Relaxed surfaces of TlInSb2 (I-42d)

Miller indices refer to the conventional cell with roughly a = 6.6 Å, c = 13.2 Å. A slab's termination, or an adsorbate's site, needn't be the most stable one. Unless it was free, the lattice is the bulk crystal's, which may come from another functional.

A (101) slab (12 In, 24 Sb and 12 Tl atoms), relaxed in r2SCAN+rVV10:
48
Lattice="6.5854 0 0 0 14.7221 0 0 0 32.0696" pbc="T T F"
Tl 3.933 1.495 7.384
Sb 5.598 13.238 7.543
Sb 4.758 8.127 8.403
Sb 1.092 0.279 8.524
Tl 6.19 10.617 8.656
In 3.328 13.371 9.478
Sb 4.863 3.595 9.845
In 6.154 6.126 9.817
Sb 1.911 11.05 10.287
In 3.376 8.694 10.836
In 6.559 1.52 10.858
Sb 1.709 6.528 11.574
Sb 4.838 14.155 11.738
Tl 3.401 4.23 12.248
Tl 6.579 11.929 12.315
Sb 4.972 9.587 13.006
Sb 1.594 2.165 13.095
Tl 0.047 7.37 13.795
Tl 3.204 14.683 14.019
Sb 4.919 5.164 14.541
Sb 1.565 12.446 14.674
In 3.299 10.268 15.185
In 0.005 3.017 15.286
Sb 1.737 8.05 15.997
Sb 5.03 0.779 16.072
In 3.297 5.812 16.784
In 0.006 13.283 16.885
Sb 4.858 11.105 17.396
Sb 1.626 3.665 17.528
Tl 6.497 8.868 18.051
Tl 3.34 1.459 18.274
Sb 4.887 6.664 18.974
Sb 1.68 13.964 19.063
Tl 0.108 4.599 19.821
Tl 3.287 11.622 19.755
Sb 1.545 9.396 20.332
Sb 5.002 2.301 20.496
In 0.083 0.135 21.234
In 3.266 7.309 21.212
Sb 5.204 12.501 21.783
Sb 1.57 5.234 22.225
In 2.861 2.703 22.253
In 0.035 10.18 22.591
Tl 2.897 12.934 23.414
Sb 4.385 8.55 23.546
Sb 1.465 0.702 23.666
Sb 2.305 10.313 24.526
Tl 0.641 7.334 24.685

A (102) slab (10 In, 20 Sb and 10 Tl atoms), relaxed in r2SCAN+rVV10:
40
Lattice="6.5854 0 0 0 18.6238 0 0 0 23.7721" pbc="T T F"
Sb 4.849 2.409 6.901
Sb 4.875 6.989 6.942
Sb 4.8 16.294 6.939
Sb 4.826 11.562 6.979
Tl 6.213 0.031 7.731
In 6.239 4.684 7.786
In 6.242 9.285 7.808
Tl 6.216 13.943 7.756
In 3.465 16.297 9.447
Tl 3.487 2.337 9.454
Tl 3.487 6.98 9.484
In 3.465 11.623 9.472
Sb 1.768 4.658 9.608
Sb 1.803 9.328 9.59
Sb 1.855 13.961 9.553
Sb 1.814 18.603 9.575
Tl 0.106 13.973 11.847
Sb 5.039 16.339 11.83
In 0.135 0.007 11.853
Sb 5.084 2.327 11.886
In 0.135 4.647 11.919
Sb 5.039 6.938 11.942
Tl 0.106 9.304 11.926
Sb 4.989 11.639 11.886
Sb 1.814 4.674 14.197
Sb 1.855 9.316 14.219
Sb 1.803 13.949 14.182
Sb 1.768 18.619 14.164
Tl 3.487 2.316 14.318
In 3.465 6.98 14.325
In 3.465 11.655 14.3
Tl 3.487 16.297 14.288
Tl 6.213 4.622 16.041
Tl 6.216 9.334 16.016
In 6.242 13.992 15.964
In 6.239 18.593 15.986
Sb 4.8 6.983 16.833
Sb 4.826 11.715 16.793
Sb 4.875 16.288 16.83
Sb 4.849 2.244 16.871

A (110) slab (6 In, 12 Sb and 6 Tl atoms), relaxed in r2SCAN+rVV10:
24
Lattice="8.0639 0 0 -2.6859 7.6035 0 0 0 26.1017" pbc="T T F"
Sb 3.995 2.941 6.946
Sb -1.434 6.654 6.865
Tl 3.715 0.206 7.788
In 6.441 4.018 7.829
In 2.808 3.726 9.4
Tl -2.59 7.526 9.359
Sb 0.13 2.803 9.639
Sb 2.775 6.549 9.682
Sb 4.106 2.764 11.759
Sb -1.261 6.641 11.808
Tl -1.262 3.766 12.017
In 1.424 7.537 11.986
Tl 2.77 3.766 14.084
In -2.608 7.537 14.116
Sb 0.074 2.764 14.342
Sb 2.771 6.641 14.294
Sb -1.257 6.549 16.42
Sb 4.161 2.803 16.463
In -1.224 3.726 16.702
Tl 1.442 7.526 16.743
Tl 7.747 0.206 18.313
In 2.409 4.018 18.272
Sb -0.037 2.941 19.156
Sb 2.598 6.654 19.237

A (114) slab (8 In, 16 Sb and 8 Tl atoms), relaxed in r2SCAN+rVV10 with the first 16 atoms held:
32
Lattice="9.3132 0 0 4.6566 11.4052 0 0 0 23.8427" pbc="T T F"
In 2.328 3.799 9.905
Tl 6.985 3.799 9.905
Sb 11.672 6.626 9.923
Sb 6.955 6.675 9.888
In 4.657 7.601 11.249
Tl 9.313 7.601 11.249
Sb 9.343 10.476 11.232
Sb 4.627 10.427 11.267
Sb 7.015 2.823 12.611
Sb 2.298 2.873 12.576
Tl 6.985 11.402 12.593
In 11.642 11.402 12.593
Tl 4.657 3.798 13.937
In 9.313 3.798 13.937
Sb 4.687 6.674 13.92
Sb 9.283 6.625 13.955
Sb 7.531 10.848 6.77
Tl 0.632 1.061 7.74
Tl 10.246 8.476 7.879
Sb 9.362 3.763 8.21
In 6.192 8.856 8.228
Sb 4.656 3.245 8.31
Sb 12.962 10.211 8.603
In 4.331 0.572 8.879
In 6.99 7.791 14.691
Sb 11.455 10.445 15.299
Sb 6.756 10.466 15.339
In 4.464 0.548 15.829
Tl 9.018 0.738 15.967
Tl 11.663 7.09 16.039
Sb 3.752 3.09 16.696
Sb 10.186 3.225 16.675

A (116) slab (12 In, 24 Sb and 12 Tl atoms), relaxed in r2SCAN+rVV10 with the first 16 atoms held:
48
Lattice="9.3132 0 0 0 15.4434 0 0 0 24.8347" pbc="T T F"
In 2.328 2.104 11.17
Tl 6.985 2.104 11.17
In 0 9.825 11.17
Tl 4.657 9.825 11.17
Sb 2.358 4.884 11.679
Sb 6.955 4.939 11.654
Sb 9.283 12.606 11.679
Sb 4.687 12.66 11.654
Tl 0 5.613 13.155
In 4.657 5.613 13.155
Tl 2.328 13.335 13.155
In 6.985 13.335 13.155
Sb 2.298 0.726 13.639
Sb 0.03 8.448 13.639
Sb 7.015 0.672 13.664
Sb 4.627 8.394 13.664
Sb 4.744 5.969 7.368
Sb 6.897 13.69 7.368
Sb 9.273 5.877 7.462
Sb 2.368 13.599 7.462
Tl 5.819 3.336 7.74
Tl 5.823 11.058 7.74
In 8.712 3.259 8.061
In 2.93 10.981 8.061
Tl 2.405 5.969 8.982
Tl 9.237 13.691 8.982
In 6.959 6.372 9.142
In 4.683 14.094 9.142
Sb 4.606 1.433 9.668
Sb 7.036 9.155 9.668
Sb 0.053 1.184 9.776
Sb 2.275 8.905 9.776
In 0.048 1.109 15.237
In 2.28 8.831 15.237
Tl 4.621 1.22 15.263
Tl 7.021 8.942 15.263
Sb 0.025 3.95 15.562
Sb 2.303 11.672 15.562
Sb 4.749 4.24 15.696
Sb 6.892 11.962 15.696
Tl 2.268 5.377 16.644
In 7.189 5.389 16.587
Tl 0.06 13.099 16.644
In 4.453 13.111 16.587
Sb 0.882 0.118 17.816
Sb 3.751 0.077 17.833
Sb 1.446 7.839 17.816
Sb 7.89 7.798 17.833

A (312) slab (12 In, 24 Sb and 12 Tl atoms), relaxed in r2SCAN+rVV10 with the first 20 atoms held:
48
Lattice="8.0639 0 0 -2.6921 17.8322 0 0 0 26.3389" pbc="T T F"
Sb 4.047 8.505 11.145
Sb 2.704 4.016 11.197
Sb 5.355 13.005 11.171
Sb -1.366 17.432 11.222
In 1.343 2.026 12.673
Tl 2.686 6.484 12.673
Tl 4.029 10.942 12.673
In 5.372 15.4 12.673
Sb 6.736 2.831 13.131
Sb -0.02 7.331 13.157
Sb 1.323 11.758 13.208
Sb 2.701 16.174 13.182
Tl 5.375 0.81 14.659
Tl 6.718 5.268 14.659
In -0.003 9.726 14.659
In 1.34 14.184 14.659
Sb 2.669 1.657 15.142
Sb -1.331 14.99 15.116
Sb 4.012 6.084 15.193
Sb 5.39 10.5 15.168
Sb 4.582 5.841 7.354
Sb 5.349 10.85 7.375
In 4.291 8.458 8.318
Tl 1.761 5.605 8.75
Sb -0.396 9.779 8.82
Sb 1.257 13.963 8.783
Sb 4.762 0.977 8.899
In 3.713 12.593 8.964
Sb 6.606 5.305 9.217
Tl 7.308 0.299 9.545
Tl 1.484 16.318 10.508
Tl 0 12.029 10.612
In 5.322 3.181 10.713
In 6.744 7.782 10.696
In 3.577 8.654 16.212
In 2.615 4.014 16.684
Tl -0.956 17.32 16.726
Sb 7.005 0.331 17.024
Tl 5.304 13.006 16.962
Sb -0.058 4.976 17.264
Sb 1.088 9.296 17.287
Sb 2.444 13.857 17.309
Tl 6.534 7.668 17.722
In 6.265 2.867 17.891
Tl 0.069 12.112 17.864
In 2.267 16.567 18.014
Sb 3.75 2.946 19.126
Sb 2.93 0.196 19.284

A (323) slab (14 In, 28 Sb and 14 Tl atoms), relaxed in r2SCAN+rVV10 with the first 20 atoms held:
56
Lattice="12.3192 0 0 -5.2765 13.7441 0 0 0 25.9606" pbc="T T F"
Sb 0.917 10.602 10.94
Tl 0.002 7.886 11.172
Sb -3.528 12.029 11.35
In 7.922 9.35 11.594
Sb 4.369 13.505 11.826
In 3.522 10.815 12.015
Sb 5.291 1.264 12.259
Tl -0.877 12.279 12.437
Sb 0.915 2.717 12.626
Tl 0 0 12.859
Sb 8.789 4.144 13.037
In 7.92 1.465 13.28
Sb 4.367 5.62 13.513
In 3.52 2.929 13.702
Sb 0.013 7.122 13.945
Tl -0.879 4.394 14.123
Sb 7.955 8.575 14.312
Tl 7.041 5.858 14.545
Sb 3.511 10.002 14.723
In 2.641 7.323 14.966
Sb -1.773 11.586 6.968
Sb 6.219 12.962 7.288
Sb 7.09 0.551 7.69
Sb 2.566 2.015 8.226
Tl -2.282 9.313 8.401
Sb 10.622 3.399 8.565
In 0.497 12.079 8.578
In -3.586 13.147 8.695
Tl 5.616 10.784 8.772
Sb 6.173 4.754 8.924
Tl 9.631 0.76 9.042
Tl 5.205 2.055 9.371
Sb 1.597 6.269 9.421
In 0.814 3.555 9.863
In 8.663 4.543 10.191
Sb -2.758 7.406 10.349
Tl 4.176 5.914 10.579
Sb 5.21 8.885 10.75
Sb -0.997 11.397 15.266
In -1.834 8.626 15.555
Tl 1.777 12.031 15.716
Sb 6.915 12.869 15.686
Tl 6.141 10.007 16.014
In -2.73 13.463 16.101
Sb 7.756 0.999 16.16
In 10.528 1.214 16.485
Sb 3.801 2.159 16.486
Sb -0.836 3.796 17.046
Sb 6.872 4.586 17.206
Tl 2.063 4.272 17.299
In 9.395 5.626 17.689
Sb 2.632 7.001 17.84
In 5.455 6.86 17.953
Sb -2.563 8.31 18.338
Sb 7.019 9.119 18.639
Tl 6.085 1.923 18.693

A (323) slab (20 In, 40 Sb and 20 Tl atoms), relaxed in r2SCAN+rVV10 with the first 20 atoms held:
80
Lattice="12.3192 0 0 -5.2765 13.7441 0 0 0 31.0194" pbc="T T F"
Sb 4.367 5.62 13.513
In 3.52 2.929 13.702
Sb 0.013 7.122 13.945
Tl -0.879 4.394 14.123
Sb 7.955 8.575 14.312
Tl 7.041 5.858 14.545
Sb 3.511 10.002 14.723
In 2.641 7.323 14.966
Sb -0.912 11.478 15.199
In -1.758 8.788 15.388
Sb 7.054 12.981 15.631
Tl 6.162 10.252 15.81
Sb 7.953 0.69 15.999
Tl 1.762 11.717 16.231
Sb 3.508 2.116 16.409
In -2.637 13.181 16.653
Sb -0.914 3.593 16.885
In 10.559 0.902 17.074
Sb 7.052 5.095 17.318
Tl 6.16 2.367 17.496
Sb -1.69 11.55 6.995
Sb 6.274 12.963 7.259
Sb 7.109 0.473 7.642
Sb 2.571 1.995 8.145
Tl -2.227 9.308 8.471
Sb 10.653 3.471 8.555
In 0.552 12.02 8.67
In -3.527 13.117 8.675
Tl 5.642 10.823 8.791
Tl 9.668 0.817 8.945
Sb 6.25 4.823 8.877
Tl 5.253 2.121 9.184
Sb 1.741 6.19 9.273
In 0.87 3.517 9.833
In 8.72 4.656 10.197
Sb -2.697 7.472 10.489
Tl 4.269 5.922 10.583
Sb 5.205 8.937 10.786
Sb 0.903 10.537 11.025
Tl 0.204 7.66 11.121
Sb -3.513 12.115 11.364
In 7.892 9.457 11.639
Sb 4.354 13.599 11.746
In 3.535 10.919 12.027
Sb 5.279 1.374 12.115
Tl -0.828 12.392 12.439
Sb 0.921 2.764 12.603
Tl 12.272 0.067 12.84
Sb 8.789 4.16 13.027
In 7.867 1.485 13.243
Sb 2.717 6.566 17.737
Tl 1.761 3.848 17.873
Sb -1.705 7.946 18.093
In 9.675 5.29 18.348
Sb 6.028 9.517 18.604
In 5.343 6.785 18.787
Sb 1.742 11.073 19.113
Tl 0.947 8.31 19.196
Sb -2.612 12.327 19.308
Tl -3.573 9.599 19.5
Sb 10.682 0.023 19.822
In 4.349 11.161 20.223
Sb 6.097 1.526 20.335
In -0.153 12.557 20.639
Sb 1.687 2.957 20.702
Tl 8.918 2.032 20.769
Tl 0.989 0.074 21.085
In 4.352 3.585 21.136
Sb 9.529 4.778 21.197
In -0.012 5.031 21.485
Sb 5.612 6.017 21.556
Sb 0.943 7.605 22.097
Sb 8.669 8.418 22.21
Tl 3.83 8.093 22.393
In -1.13 9.475 22.691
In 7.27 10.677 23.028
Sb 4.438 10.792 23.059
Sb -0.772 12.145 23.421
Tl 7.918 5.776 23.736
Sb -3.498 12.943 23.737

A (201) slab (22 In, 44 Sb and 22 Tl atoms), relaxed in r2SCAN+rVV10:
88
Lattice="6.5854 0 0 0 27.1452 0 0 0 31.8864" pbc="T T F"
Sb 2.209 3.389 7.3
Tl 0.682 23.345 7.379
Sb 4.345 5.306 7.646
Sb 2.335 20.396 8.042
Sb 1.403 8.918 8.465
Sb 4.427 22.282 8.676
In 2.933 1.206 8.898
In 3.253 10.808 8.909
Tl 5.348 15.724 8.862
In 6.533 4.033 9.058
Sb 1.608 25.867 9.309
Sb 5.239 12.545 9.535
Tl 2.851 18.113 9.727
Tl 3.259 6.93 9.774
In 0.055 20.868 9.959
Sb 1.641 15.516 10.204
Sb 5.184 1.9 10.406
In 3.278 23.993 10.681
Tl 0.121 10.191 10.765
Sb 1.45 5.194 11.202
Sb 5.254 18.719 11.219
In 3.403 13.582 11.511
Tl 0.16 26.921 11.576
Sb 4.841 8.294 11.882
Sb 1.612 22.086 11.985
Tl 3.336 3.235 12.213
In 0.201 16.617 12.417
Sb 1.727 11.607 12.712
Sb 4.913 25.054 12.739
Tl 3.382 20.057 13.07
In 6.552 6.464 13.208
Sb 1.709 1.203 13.536
Sb 4.94 14.802 13.549
In 3.337 9.593 13.911
Tl 6.559 23.12 14.076
Sb 4.988 4.392 14.309
Sb 1.686 18.033 14.342
Tl 0.014 12.771 14.719
In 3.308 26.346 14.683
Sb 1.675 7.633 15.127
Sb 4.939 21.111 15.26
In 0.045 2.411 15.494
Tl 3.289 16.018 15.597
Sb 4.932 10.778 15.943
Sb 1.744 24.35 15.943
Tl 3.289 5.537 16.29
In 0.045 19.144 16.393
Sb 4.939 0.444 16.626
Sb 1.675 13.922 16.759
Tl 0.014 8.785 17.167
In 3.308 22.355 17.203
Sb 1.686 3.522 17.545
Sb 4.988 17.163 17.578
Tl 6.559 25.581 17.81
In 3.337 11.963 17.976
Sb 4.94 6.754 18.337
Sb 1.709 20.353 18.35
In 6.552 15.091 18.678
Tl 3.382 1.498 18.817
Sb 4.913 23.646 19.148
Sb 1.727 9.949 19.174
In 0.201 4.938 19.469
Tl 3.336 18.321 19.673
Sb 1.612 26.615 19.902
Sb 4.841 13.261 20.004
Tl 0.16 21.779 20.311
In 3.403 7.973 20.376
Sb 5.254 2.836 20.667
Sb 1.45 16.361 20.684
Tl 0.121 11.364 21.122
In 3.278 24.708 21.205
Sb 5.184 19.655 21.481
Sb 1.641 6.039 21.683
In 0.055 0.687 21.928
Tl 3.259 14.626 22.113
Tl 2.851 3.442 22.159
Sb 5.239 9.01 22.351
Sb 1.608 22.834 22.577
In 6.533 17.522 22.828
Tl 5.348 5.831 23.024
In 3.253 10.747 22.978
In 2.933 20.349 22.988
Sb 4.427 26.418 23.211
Sb 1.403 12.637 23.422
Sb 2.335 1.159 23.844
Sb 4.345 16.249 24.24
Tl 0.682 25.356 24.507
Sb 2.209 18.167 24.586

A (215) slab (12 In, 24 Sb and 12 Tl atoms), relaxed in r2SCAN+rVV10 with the first 18 atoms held:
48
Lattice="12.3192 0 0 -3.5183 11.8061 0 0 0 25.9205" pbc="T T F"
Tl 3.518 6.561 10.868
Sb 8.763 1.685 11.126
In 6.158 2.757 11.359
Sb 7.907 9.741 11.63
In 5.279 10.759 11.85
Sb -1.728 5.927 12.082
Tl 7.918 6.954 12.34
Sb 0.889 2.069 12.56
Tl 10.557 3.15 12.831
Sb -0.036 10.081 13.089
In -2.641 11.152 13.322
Sb 2.626 6.331 13.593
In -0.002 7.348 13.813
Sb 5.311 2.517 14.045
Tl 2.637 3.544 14.304
Sb 4.409 10.464 14.524
Tl 1.758 11.546 14.794
Sb 7.003 6.67 15.052
Sb 7.421 8.547 6.921
Sb 10.073 4.879 7.469
Sb 0.341 0.999 7.983
In 7.806 6.167 8.393
Sb -0.688 8.89 8.394
In 5.27 8.994 8.452
Tl 10.366 2.399 8.838
Sb 1.944 5.191 8.912
Tl 9.068 10.072 8.964
Sb 4.54 1.579 9.361
In -0.646 6.239 9.452
In 1.88 2.504 9.889
Tl 0.465 10.734 10.224
Sb 3.324 9.431 10.277
Sb 6.207 5.498 10.598
In 4.367 7.765 15.295
Sb 9.533 2.58 15.53
In 7.018 3.871 15.847
Sb 8.568 11.186 16.011
Tl 9.034 8.386 16.142
In -0.982 4.418 16.479
Sb -0.728 7.203 16.609
In 2.066 0.651 17.006
Sb 1.588 3.413 17.078
Tl 5.511 11.706 17.207
Sb 4.753 0.235 17.681
Tl 1.578 8.916 17.748
Tl 3.961 4.796 17.959
Sb 4.205 7.616 18.141
Sb 5.974 2.819 18.357
